Relaxed structures: P-6m2 WN(10-10) on P42/mnm MnO2(100)

3 cells of WN(10-10) on 2 of MnO2(100), with [1-210] along [001]; the film is strained by +1.1% and +0.6% in the plane and −0.5% along its normal. The learned potential PET-MAD placed the film on the substrate, for up to three pairs of terminations. DFT then relaxed up to 6 Å on each side of the interface, with the rest of the substrate held and the rest of the film rigid, and the same atoms of each slab alone.

The interface (20 Mn, 15 N, 40 O and 15 W atoms), relaxed in r2SCAN+rVV10:
90
Lattice="2.8625 0 0 0 8.7615 0 0 0 48" pbc="T T F"
O 2.86 2.79 7.332
O 2.86 7.171 7.332
Mn 1.429 2.264 8.305
Mn 1.429 6.645 8.305
O 0.002 1.186 9.076
O 0.002 5.567 9.076
O 1.431 3.455 9.7
O 1.431 7.836 9.7
Mn 0 4.377 10.513
Mn 0 8.758 10.513
O 1.432 0.852 11.359
O 1.432 5.233 11.359
O 0 3.041 11.871
O 0 7.422 11.871
Mn 1.431 2.19 12.726
Mn 1.431 6.571 12.726
O 0 1.333 13.582
O 0 5.714 13.582
O 1.431 3.524 14.059
O 1.431 7.905 14.059
Mn 0 0 14.916
Mn 0 4.381 14.916
O 1.431 0.857 15.773
O 1.431 5.238 15.773
O 0 3.047 16.25
O 0 7.428 16.25
Mn 1.431 2.19 17.106
Mn 1.431 6.571 17.106
O 0 1.333 17.963
O 0 5.714 17.963
O 1.431 3.524 18.44
O 1.431 7.905 18.44
Mn 0 0 19.297
Mn 0 4.381 19.297
O 1.431 0.857 20.154
O 1.431 5.238 20.154
O 0 3.047 20.63
O 0 7.428 20.63
Mn 1.431 2.19 21.487
Mn 1.431 6.571 21.487
O 0 1.333 22.344
O 0 5.714 22.344
O 1.431 3.524 22.821
O 1.431 7.905 22.821
Mn 0 0 23.677
Mn 0 4.381 23.677
O 1.431 5.24 24.471
O 1.431 0.891 24.581
O 0 7.395 24.956
O 0 3.149 25.094
Mn 1.431 6.524 25.774
Mn 1.431 2.238 25.907
O 0 5.623 26.613
O 0 1.459 26.771
O 1.431 7.795 27.078
O 1.431 3.582 27.63
Mn 2.862 8.625 27.902
Mn 2.862 4.659 28.173
O 1.43 5.793 28.866
O 1.431 0.48 28.988
N 2.861 4.383 30.315
N 2.861 7.54 30.371
N 2.861 1.804 30.548
W 1.43 6.104 30.795
W 1.43 0.252 30.904
W 1.43 3.121 31.185
N 1.429 4.857 32.493
N 1.43 7.522 32.647
N 1.43 1.535 32.776
W 2.861 6.052 33.388
W 2.861 0.134 33.498
W 2.862 3.018 33.531
N 2.862 1.579 35.114
N 2.862 4.499 35.114
N 2.862 7.419 35.114
W 1.43 0.118 35.928
W 1.43 3.038 35.928
W 1.43 5.959 35.928
N 1.43 1.58 37.553
N 1.43 4.501 37.553
N 1.43 7.421 37.553
W 2.86 0.117 38.392
W 2.86 3.038 38.392
W 2.86 5.958 38.392
N 0 1.577 40.04
N 0 4.498 40.04
N 0 7.418 40.04
W 1.431 0.116 40.734
W 1.431 3.037 40.734
W 1.431 5.957 40.734

The strained slab of P-6m2 WN(10-10) alone (15 N and 15 W atoms), relaxed in r2SCAN+rVV10:
30
Lattice="2.8625 0 0 0 8.7615 0 0 0 24" pbc="T T F"
N 2.858 1.748 6.782
N 2.858 4.669 6.783
N 2.858 7.589 6.782
W 1.424 0.288 7.478
W 1.424 3.208 7.478
W 1.425 6.129 7.478
N 1.426 1.75 9.14
N 1.425 4.671 9.14
N 1.425 7.591 9.14
W 2.857 0.289 9.897
W 2.857 3.21 9.897
W 2.858 6.13 9.897
N 2.856 1.747 11.561
N 2.856 4.668 11.561
N 2.856 7.588 11.561
W 1.425 0.287 12.376
W 1.425 3.207 12.376
W 1.425 6.128 12.376
N 1.425 1.749 14
N 1.425 4.67 14
N 1.425 7.59 14
W 2.855 0.286 14.839
W 2.855 3.207 14.839
W 2.855 6.127 14.839
N 2.858 1.746 16.488
N 2.858 4.667 16.488
N 2.858 7.587 16.488
W 1.426 0.285 17.182
W 1.426 3.206 17.182
W 1.426 6.126 17.182
